Relaxed structures from a DFT study of a regular O atom (as a self-trapping site) near the interface of amorphous HfO2 on amorphous In3GaZn2O8

They can include metastable forms and reference structures, such as a clean host or a free molecule. Learned potentials proposed many of the starting structures, and made any amorphous part.

A periodic cell (Ga20Hf80In60O320Zn40, charge +1, net moment 1 μB), relaxed in HSE06:
520
Lattice="11 11 0 -11 11 0 0 0 26.6804" pbc="T T T"
O 4.328 5.798 0.334
In 1.707 9.264 0.269
O 4.341 16.784 0.322
In 1.722 20.252 0.27
O -5.935 11.025 0.504
O 5.058 11.031 0.532
Ga 0.828 4.088 0.748
O -7.515 8.297 0.707
O 3.467 8.303 0.722
Ga 0.832 15.087 0.76
O -0.496 5.41 0.913
O -0.5 16.398 0.894
In -1.36 1.838 0.957
In -1.358 12.82 0.964
O 0.391 7.809 1.118
Zn -5.918 12.882 1.101
Zn 5.077 12.892 1.112
O 0.414 18.79 1.117
O -3.968 5.314 1.424
Zn -4.103 7.397 1.409
Zn 6.903 7.409 1.419
O -3.966 16.318 1.425
O -3.581 9.699 1.461
O 7.428 9.686 1.476
O -2.153 7.37 1.56
O -2.141 18.37 1.558
In -1.395 9.404 1.791
In -1.391 20.413 1.796
O 0.602 2.599 1.906
O 0.695 10.233 1.903
In -9.097 11.954 1.924
In 1.905 11.956 1.948
O 0.601 13.598 1.912
O 0.697 21.225 1.892
O 1.934 5.079 1.96
In -6.144 9.531 1.954
In 4.845 9.533 1.969
O 1.938 16.079 1.967
In 3.654 6.539 2.118
In 3.664 17.537 2.102
Zn 7.218 11.418 2.334
In -2.099 16.284 2.347
In -2.105 5.284 2.352
Ga 0.723 6.474 2.393
Zn -3.784 11.411 2.354
O -7.433 13.159 2.425
O 3.566 13.164 2.439
Zn -5.06 15.139 2.442
Zn 5.944 15.14 2.449
Ga 0.74 17.476 2.407
O -1.769 11.416 2.484
O 9.236 11.425 2.484
O -4.546 13.291 2.509
O 6.451 13.294 2.518
O -5.619 7.638 2.748
O -1.823 3.222 2.768
O 5.377 7.638 2.755
O -1.823 14.221 2.768
O -7.89 10.42 2.908
O 3.108 10.42 2.93
Zn 3.023 3.827 3.261
O 2.106 7.374 3.26
Zn 3.028 14.831 3.275
O 2.125 18.381 3.26
O 4.606 5.046 3.439
O 4.607 16.051 3.439
O -5.247 10.709 3.56
O 5.76 10.714 3.56
O -0.508 16.99 3.648
O -0.515 5.993 3.651
In 1.516 9.265 3.696
In 1.525 20.27 3.693
Zn -6.804 11.853 3.849
O -0.759 9.109 3.883
Zn 4.204 11.857 3.857
O -0.751 20.11 3.883
In 0.003 3.356 4.003
Zn -3.226 13.462 3.973
Zn 7.775 13.456 3.977
In 0.003 14.357 4.007
O -3.112 5.634 4.24
O -3.104 16.637 4.238
O 0.651 1.287 4.312
O 0.649 12.287 4.313
In -1.072 11.124 4.529
In 9.929 11.127 4.528
O 1.849 4.001 4.747
In -5.246 6.59 4.661
In 5.757 6.59 4.662
In -1.782 7.399 4.671
In -1.778 18.4 4.67
O 1.847 15.004 4.754
O -3.739 8.107 4.865
O 7.265 8.108 4.864
O -3.009 11.685 4.936
O 7.995 11.685 4.942
In -4.39 9.94 5.334
In 6.613 9.942 5.332
O -7.55 12.313 5.509
O 3.45 12.318 5.515
O -1.204 3.68 5.636
O -1.204 14.68 5.639
O 3.813 6.911 5.666
O -9.173 9.302 5.742
O 1.824 9.301 5.744
O -3.938 14.105 5.683
O 7.061 14.103 5.687
O 3.814 17.91 5.672
Ga -2.916 4.663 5.855
Ga -2.913 15.665 5.854
In 2.591 5.262 6.216
In 2.592 16.262 6.224
O -4.69 5.523 6.35
O -6.28 9.708 6.329
O 4.72 9.709 6.326
In -9.49 12.107 6.259
In 1.51 12.104 6.261
O -4.686 16.524 6.348
Ga -7.67 8.469 6.515
Ga 3.33 8.469 6.513
O -0.371 11.016 6.533
O 10.631 11.016 6.532
O -1.117 7.911 6.553
O -1.112 18.909 6.553
Ga -6.761 11.405 6.917
Ga 4.24 11.404 6.92
In -3.389 12.431 6.948
Zn -5.498 14.6 6.872
Zn 5.501 14.598 6.878
Zn 0.298 9.155 6.981
In 7.61 12.428 6.954
Zn 0.3 20.158 6.979
O -3.575 10.367 7.207
O 7.424 10.364 7.209
O -5.447 12.573 7.396
O 5.552 12.572 7.4
O 3.829 4.263 7.488
O -2.193 5.297 7.456
O 1.012 5.496 7.482
O 3.828 15.263 7.496
O -2.192 16.298 7.457
O 1.009 16.496 7.486
In -0.435 3.958 7.663
In -0.435 14.956 7.667
O 0.836 2.235 7.921
Ga -1.859 7.029 7.944
O -8.281 11.276 7.917
O 2.719 11.273 7.917
O 0.835 13.233 7.923
Ga -1.855 18.029 7.944
O -1.931 2.301 8.069
O -1.934 13.3 8.07
Zn -4.647 6.053 8.169
O 2.802 8.099 8.244
Zn -4.639 17.049 8.17
O 2.802 19.101 8.246
In -0.713 11.564 8.571
In 10.287 11.565 8.57
O -3.47 7.547 8.74
O 7.533 7.544 8.74
O -4.672 15.078 8.806
O 6.327 15.082 8.809
O 0.464 9.751 8.868
O 0.463 20.751 8.868
Zn 1.466 6.705 8.976
Zn 1.465 17.706 8.978
In 7.023 9.649 9.089
In -3.974 9.653 9.089
O -0.596 7.005 9.289
O -0.596 18.007 9.294
Zn -5.583 12.32 9.41
Zn 5.416 12.315 9.415
Zn -8.877 12.918 9.358
Zn 2.123 12.916 9.36
In 4.298 4.459 9.534
In -8.399 9.773 9.528
In 2.603 9.77 9.528
In 4.299 15.457 9.543
O -5.988 10.386 9.576
O 5.011 10.382 9.576
In -2.987 3.352 9.747
O -1.974 10.031 9.74
O 9.025 10.03 9.74
O -3.718 12.25 9.732
O 7.283 12.252 9.727
In -2.988 14.349 9.75
O -0.972 4.223 9.79
O -5.742 6.415 9.825
O 5.26 6.41 9.827
O -0.975 15.222 9.792
O 3.977 13.447 9.888
O -7.022 13.45 9.887
O 2.655 5.64 10.25
Ga -0.506 8.785 10.26
O 2.653 16.642 10.251
Ga -0.508 19.787 10.26
O -0.585 1.182 10.522
O -0.586 12.184 10.522
O 1.318 8.018 10.713
O -8.691 11.433 10.743
O 2.31 11.431 10.744
O 1.325 19.024 10.714
Ga -1.207 5.889 10.778
Ga -1.209 16.888 10.781
In -4.004 7.041 10.979
In 6.995 7.037 10.981
In 3.769 7.166 11.132
In 3.765 18.174 11.125
O 1.641 2.948 11.187
O -2.999 5.256 11.165
O -4.362 9.059 11.162
O 6.634 9.052 11.16
In 8.509 11.574 11.25
O 1.641 13.947 11.188
O -3.001 16.253 11.169
O -1.844 7.648 11.323
In -2.488 11.57 11.253
O -1.847 18.645 11.328
O -7.431 9.137 11.549
O 3.563 9.13 11.54
Ga -5.842 10.122 11.532
Ga 5.153 10.113 11.535
In -0.397 3.015 11.574
In -0.398 14.014 11.578
O -2.49 2.695 11.768
Zn -10.254 11.368 11.843
Zn 0.748 11.368 11.844
O -2.492 13.693 11.772
In -7.447 12.907 11.919
In 3.556 12.903 11.922
O 4.035 4.048 12.122
In 2.025 4.769 12.106
O -0.206 9.672 12.087
O 4.036 15.05 12.113
In 2.026 15.766 12.105
O -0.208 20.671 12.086
O -0.133 5.217 12.169
O -5.582 11.873 12.229
O 5.417 11.864 12.226
O -0.133 16.217 12.169
O -5.606 6.734 12.539
O 5.398 6.73 12.548
In 1.315 8.307 12.786
In 1.308 19.305 12.787
Zn -2.959 4.2 12.903
Zn -2.962 15.196 12.907
O -2.944 10.693 13.033
O 8.053 10.689 13.025
In -1.886 8.784 13.079
In -1.892 19.785 13.08
O -0.173 1.506 13.159
O 2.589 6.579 13.178
O -0.174 12.504 13.159
O 2.584 17.58 13.178
Ga 4.965 5.081 13.278
Ga 4.971 16.081 13.268
O -8.378 11.998 13.566
O 2.62 11.998 13.568
O 5.197 9.84 13.675
O -5.793 9.853 13.683
O -4.61 15.093 13.82
O 6.388 15.083 13.801
O -0.307 7.478 13.862
O -0.314 18.476 13.862
O 1.233 3.926 13.955
Zn -5.131 8.039 13.961
Zn 5.862 8.034 13.977
O 1.231 14.923 13.953
O -3.274 7.735 14.096
O 7.724 7.753 14.121
Hf -4.64 11.413 14.206
Hf 6.361 11.395 14.208
Zn -7.631 10.351 14.316
Zn 3.371 10.357 14.332
O -1.811 4.594 14.419
Hf -0.031 5.569 14.372
O -1.814 15.595 14.423
Hf -0.03 16.567 14.369
Hf 1.195 2.027 14.676
O 2.229 8.759 14.657
Zn -1.213 11.728 14.695
Zn 9.79 11.737 14.702
Hf 1.194 13.023 14.68
O 2.223 19.76 14.658
O 4.314 5.288 15.018
O 4.318 16.29 15.006
O -5.792 12.93 15.117
O 5.22 12.91 15.102
Hf 3.126 6.987 15.347
Hf 3.131 17.981 15.334
O 0.49 10.95 15.4
O -10.505 10.954 15.4
O 8.078 11.448 15.391
O -2.929 11.466 15.392
Zn -2.71 6.709 15.563
Zn -2.703 17.7 15.562
O -0.549 2.446 15.668
O -6.111 7.967 15.656
O 4.893 7.957 15.68
O -0.556 13.44 15.662
O 1.482 5.901 15.828
Hf -5.185 14.899 15.783
Hf 5.822 14.888 15.771
O 1.485 16.905 15.819
O 5.871 10.74 16.189
O -5.132 10.773 16.199
O -8.521 13.374 16.224
O 2.465 13.369 16.23
O -0.994 5.949 16.257
O -7.873 10.707 16.281
O 3.124 10.71 16.294
O -0.989 16.942 16.255
Hf -1.75 3.864 16.436
O -4.041 5.438 16.384
O -3.521 13.815 16.405
O 7.484 13.801 16.396
Hf -1.738 14.856 16.438
O -4.049 16.447 16.402
Hf -9.63 9.732 16.67
Hf 1.374 9.739 16.676
Hf -6.666 12.191 16.837
Hf 4.346 12.204 16.843
O -3.359 7.935 17.055
O 7.652 7.9 17.09
Hf -5.189 8.917 17.178
Hf 5.819 8.908 17.203
O 2.486 7.819 17.27
Hf -3.22 11.924 17.319
Hf 7.782 11.912 17.316
O 4.662 14.384 17.342
O 2.494 18.818 17.273
O -0.203 8.294 17.384
O -6.339 14.428 17.391
O -0.195 19.291 17.376
O 0.127 4.115 17.601
Hf 0.644 6.421 17.645
O 0.146 15.116 17.601
Hf 0.65 17.41 17.639
O -1.545 10.695 17.678
O 9.476 10.688 17.667
Hf 1.988 3.317 17.893
Hf 2.03 14.314 17.907
O -2.367 4.653 18.223
O -1.751 13.093 18.245
O -2.349 15.676 18.224
O -1.756 2.076 18.254
Hf -3.918 6.018 18.347
Hf -1.96 8.809 18.338
O 5.941 12.256 18.326
Hf -3.877 17.029 18.349
Hf -1.945 19.819 18.34
O 5.33 7.337 18.448
O -5.69 7.387 18.419
O -5.051 12.276 18.36
O -6.517 9.882 18.515
O 4.511 9.854 18.522
O -3.792 10.007 18.518
O 7.226 10.011 18.517
O -9.705 10.674 18.475
O 1.283 10.679 18.476
O 2.184 5.17 18.711
O -7.656 12.871 18.66
O 3.365 12.881 18.678
O 2.187 16.186 18.708
O 0.896 2.134 19.122
O 0.902 13.144 19.125
Hf -0.514 0.574 19.229
Hf -0.513 11.576 19.23
O 5.977 15.808 19.324
Hf -0.955 3.682 19.441
Hf -7.389 8.13 19.371
Hf 3.623 8.136 19.398
Hf -5.865 13.96 19.428
Hf 5.246 13.991 19.446
Hf -0.927 14.685 19.438
O -4.906 15.718 19.415
O -0.308 5.884 19.509
O -2.651 7.192 19.491
O -0.299 16.896 19.507
O -2.642 18.2 19.508
O 1.518 7.724 19.756
O 1.515 18.735 19.764
O -0.988 9.494 19.999
Hf -5.12 10.631 20.009
Hf 5.893 10.685 20.026
O -0.973 20.491 19.999
Hf -8.502 11.666 20.081
Hf 2.495 11.687 20.095
O -4.099 13.752 20.415
O 6.834 13.454 20.51
Hf 1.531 5.781 20.636
Hf 1.543 16.788 20.635
O 3.633 17.553 20.644
O -1.155 1.944 20.712
O -2.273 4.513 20.744
O 3.632 6.545 20.652
O -8.257 9.727 20.739
O 2.719 9.722 20.738
O 4.519 12.031 20.724
O -6.398 12.104 20.695
O -1.16 12.956 20.704
O -2.249 15.535 20.734
O -5.917 9.003 20.911
O 5.066 9.024 20.915
O 0.502 3.993 21.029
O -10.347 11.194 20.995
O 0.636 11.196 21.005
O 0.499 15.004 21.037
Hf -1.698 6.362 21.142
O -6.73 14.717 21.147
Hf -1.675 17.377 21.137
Hf 0.707 9.084 21.188
O 4.307 14.689 21.151
Hf 0.719 20.089 21.197
O -3.674 10.709 21.347
O 7.329 10.637 21.365
O -8.671 12.916 21.701
O 2.303 12.932 21.722
O 0.11 6.993 21.881
O 0.119 17.996 21.89
Hf 7.479 14.506 21.997
Hf 0.34 2.156 22.072
O -2.957 7.642 22.084
Hf 0.321 13.159 22.089
Hf -3.437 14.665 22.122
O -2.916 18.625 22.13
Hf 4.399 16.497 22.226
Hf 4.367 5.52 22.258
O -4.585 5.233 22.383
O -4.609 16.288 22.414
O 2.25 5.647 22.544
O 2.267 16.656 22.535
Hf -7.086 9.146 22.603
Hf 3.896 9.163 22.604
Hf -2.789 9.561 22.631
Hf -6.83 13.172 22.65
Hf 8.225 9.554 22.665
Hf 4.157 13.158 22.656
O 1.959 8.581 22.823
O -0.778 9.415 22.79
O 1.975 19.58 22.822
O -0.758 20.423 22.797
O -2.142 5.397 23.08
O -6.777 11.052 23.092
O 4.212 11.053 23.128
O -2.197 16.319 23.081
O -4.749 13.387 23.16
O -2.11 2.643 23.275
O -6.194 7.378 23.27
O 4.777 7.399 23.285
O 6.194 13.375 23.258
O -2.05 13.647 23.29
O -6.937 15.052 23.649
O 4.04 15.059 23.635
O 0.611 0.694 23.716
O 0.6 11.694 23.724
O 0.428 3.262 23.807
Hf -3.739 6.623 23.793
Hf 1.342 6.888 23.828
O 0.452 14.269 23.827
Hf -3.747 17.644 23.835
Hf 1.362 17.886 23.824
O -3.723 8.694 24.234
O -2.373 10.943 24.213
O 8.63 10.941 24.238
O 7.271 8.693 24.259
Hf -1.28 4.229 24.539
O -7.785 12.833 24.544
O 3.214 12.842 24.567
Hf -1.245 15.222 24.58
Hf -0.49 10.261 24.684
Hf -3.442 12.712 24.654
Hf 7.542 12.725 24.674
Hf -0.478 21.271 24.691
O -7.232 9.218 24.831
O -0.07 5.928 24.908
O 3.737 9.229 24.857
O -4.861 11.244 24.918
O 6.143 11.221 24.945
O -0.072 16.938 24.888
O -5.238 5.818 24.997
O 5.754 5.837 25.018
O 2.809 6.322 25.041
O 2.814 17.322 25.046
O 0.586 8.523 25.24
O 0.598 19.527 25.243
Hf 1.174 1.921 25.255
Hf -6.868 11.134 25.253
Hf 4.136 11.139 25.275
Hf 1.181 12.906 25.268
O -2.984 14.545 25.434
O -2.957 3.533 25.48
O -2.595 6.294 25.475
O -2.578 17.3 25.475
Hf 3.849 4.365 25.618
Hf -6.502 7.403 25.59
Hf 4.477 7.424 25.609
Hf 3.851 15.346 25.603
Hf -3.71 9.926 26.071
Hf 7.298 9.926 26.088
O -0.14 0.594 26.19
O -0.403 3.141 26.2
O -1.712 9.177 26.205
O -0.142 11.574 26.193
O -0.414 14.122 26.21
O -1.697 20.178 26.214
O 2.165 3.526 26.275
Zn -4.241 4.703 26.301
O 2.156 14.531 26.279
Zn -4.246 15.698 26.308
Hf -0.982 7.131 26.359
O -5.738 14.211 26.413
O 5.268 14.197 26.402
Hf -0.964 18.14 26.364
O -4.94 8.315 26.537
O -8.609 11.306 26.499
O 2.387 11.318 26.516
O 6.05 8.324 26.551
O -3.025 11.992 26.591
O 7.966 11.983 26.621
